Relaxed structures: Fm-3m Pt(110) on P4mm PbTiO3(100)

3 cells of Pt(110) on 2 of PbTiO3(100), with [001] along [010]; the film is strained by −1.0% and −1.0% in the plane and +1.8% along its normal. The learned potential PET-MAD placed the film on the substrate, for up to three pairs of terminations. DFT then relaxed up to 6 Å on each side of the interface, with the rest of the substrate held and the rest of the film rigid, and the same atoms of each slab alone.

The interface (O30Pb10Pt27Ti10), relaxed in r2SCAN+rVV10:
77
Lattice="3.8953 0 0 0 8.2659 0 0 0 44.8" pbc="T T F"
O 1.945 2.581 7.162
Pb 0.01 3.959 7.174
O 1.945 6.714 7.162
Pb 0.01 8.092 7.174
O 1.941 0.439 9.023
Ti 1.952 2.214 9.01
O 3.893 2.579 9.042
O 1.941 4.572 9.023
Ti 1.952 6.347 9.01
O 3.893 6.712 9.042
O 1.944 2.558 11.014
Pb 0.008 4.118 11.038
O 1.944 6.691 11.014
Pb 0.008 8.251 11.038
O 1.948 0.443 12.948
Ti 1.948 2.231 12.948
O 0 2.542 12.948
O 1.948 4.576 12.948
Ti 1.948 6.364 12.948
O 0 6.676 12.948
Pb 0 0.016 14.896
O 1.948 2.542 14.896
Pb 0 4.149 14.896
O 1.948 6.676 14.896
O 1.948 0.443 16.843
Ti 1.948 2.231 16.843
O 0 2.542 16.843
O 1.948 4.576 16.843
Ti 1.948 6.364 16.843
O 0 6.676 16.843
Pb 0 0.016 18.791
O 1.948 2.542 18.791
Pb 0 4.149 18.791
O 1.948 6.676 18.791
Ti 1.931 2.265 20.732
O 1.966 4.56 20.695
Ti 1.944 6.334 20.733
O 0.009 6.651 20.712
O 1.946 0.479 20.773
O 3.894 2.565 20.754
Pb 3.878 0.083 22.638
O 1.954 2.651 22.693
Pb 3.8 4.215 22.727
O 1.983 6.509 22.684
O 1.939 0.378 24.281
O 3.889 2.349 24.547
Ti 1.899 2.099 24.56
Ti 1.951 6.461 24.611
O 0.046 6.808 24.561
O 2.192 4.654 24.804
Pt 3.59 1.947 26.587
Pt 3.439 4.637 26.61
Pt 3.569 7.371 26.571
Pt 1.644 0.527 27.819
Pt 1.566 3.302 27.925
Pt 1.564 6.039 27.909
Pt 3.557 1.924 29.269
Pt 3.558 7.446 29.272
Pt 3.527 4.689 29.353
Pt 1.616 0.558 30.673
Pt 1.596 3.304 30.726
Pt 1.598 6.078 30.723
Pt 3.55 1.931 32.109
Pt 3.55 4.686 32.109
Pt 3.55 7.442 32.109
Pt 1.602 0.553 33.498
Pt 1.602 3.308 33.498
Pt 1.602 6.064 33.498
Pt 3.55 1.93 34.913
Pt 3.55 4.686 34.913
Pt 3.55 7.441 34.913
Pt 1.606 0.551 36.414
Pt 1.606 3.306 36.414
Pt 1.606 6.061 36.414
Pt 3.555 1.927 37.634
Pt 3.555 4.683 37.634
Pt 3.555 7.438 37.634

The strained slab of Fm-3m Pt(110) alone (Pt27), relaxed in r2SCAN+rVV10:
27
Lattice="3.8953 0 0 0 8.2659 0 0 0 25.6" pbc="T T F"
Pt 3.601 1.924 7.33
Pt 3.601 4.679 7.33
Pt 3.601 7.434 7.33
Pt 1.653 0.548 8.534
Pt 1.653 3.303 8.535
Pt 1.653 6.059 8.535
Pt 3.6 1.929 10.039
Pt 3.6 4.685 10.039
Pt 3.6 7.44 10.039
Pt 1.652 0.552 11.406
Pt 1.652 3.308 11.406
Pt 1.652 6.063 11.406
Pt 3.599 1.93 12.807
Pt 3.599 4.685 12.807
Pt 3.599 7.441 12.807
Pt 1.651 0.552 14.197
Pt 1.651 3.307 14.197
Pt 1.651 6.062 14.197
Pt 3.599 1.929 15.612
Pt 3.599 4.684 15.612
Pt 3.599 7.44 15.612
Pt 1.655 0.549 17.112
Pt 1.655 3.305 17.112
Pt 1.655 6.06 17.112
Pt 3.604 1.926 18.332
Pt 3.604 4.681 18.332
Pt 3.604 7.437 18.332

The interface (O30Pb10Pt27Ti10), relaxed in r2SCAN+rVV10:
77
Lattice="3.8953 0 0 0 8.2659 0 0 0 44.8" pbc="T T F"
O 0.003 2.51 7.044
O 0.003 6.643 7.044
O 1.948 0.468 7.154
Ti 1.946 2.236 7.233
O 1.948 4.601 7.154
Ti 1.946 6.369 7.233
Pb 0 0.076 8.897
Pb 0 4.209 8.897
O 1.948 2.512 9.042
O 1.948 6.645 9.042
O 1.946 0.462 11.008
Ti 1.941 2.227 11.028
O 0.001 2.549 11.005
O 1.946 4.594 11.008
Ti 1.941 6.36 11.028
O 0.001 6.682 11.005
Pb 0 0.016 12.941
O 1.948 2.542 12.941
Pb 0 4.149 12.941
O 1.948 6.676 12.941
O 1.948 0.443 14.889
Ti 1.948 2.231 14.889
O 0 2.542 14.889
O 1.948 4.576 14.889
Ti 1.948 6.364 14.889
O 0 6.676 14.889
Pb 0 0.016 16.837
O 1.948 2.542 16.837
Pb 0 4.149 16.837
O 1.948 6.676 16.837
O 1.948 0.443 18.784
Ti 1.948 2.231 18.784
O 0 2.542 18.784
O 1.948 4.576 18.784
Ti 1.948 6.364 18.784
O 0 6.676 18.784
O 1.928 2.592 20.724
Pb 0.022 4.169 20.722
O 1.941 6.629 20.729
Pb 0.022 8.256 20.712
O 1.956 0.444 22.551
O 3.889 6.66 22.648
Ti 1.994 2.233 22.657
O 3.872 2.559 22.681
Ti 1.994 6.394 22.71
O 1.923 4.58 22.808
Pb 0.127 0.201 24.512
O 1.761 2.254 24.608
O 1.871 6.808 24.587
Pb 0.335 4.217 24.672
Pt 2.243 1.781 26.598
Pt 2.238 7.154 26.626
Pt 2.237 4.477 26.77
Pt 0.269 0.341 27.847
Pt 0.286 3.1 27.996
Pt 0.285 5.834 28.005
Pt 2.221 1.693 29.305
Pt 2.223 7.238 29.309
Pt 2.222 4.463 29.487
Pt 0.28 0.329 30.747
Pt 0.283 3.058 30.801
Pt 0.284 5.863 30.803
Pt 2.235 1.705 32.189
Pt 2.235 4.46 32.189
Pt 2.235 7.215 32.189
Pt 0.287 0.327 33.578
Pt 0.287 3.082 33.578
Pt 0.287 5.837 33.578
Pt 2.235 1.704 34.993
Pt 2.235 4.459 34.993
Pt 2.235 7.215 34.993
Pt 0.291 0.324 36.494
Pt 0.291 3.08 36.494
Pt 0.291 5.835 36.494
Pt 2.24 1.701 37.714
Pt 2.24 4.456 37.714
Pt 2.24 7.211 37.714
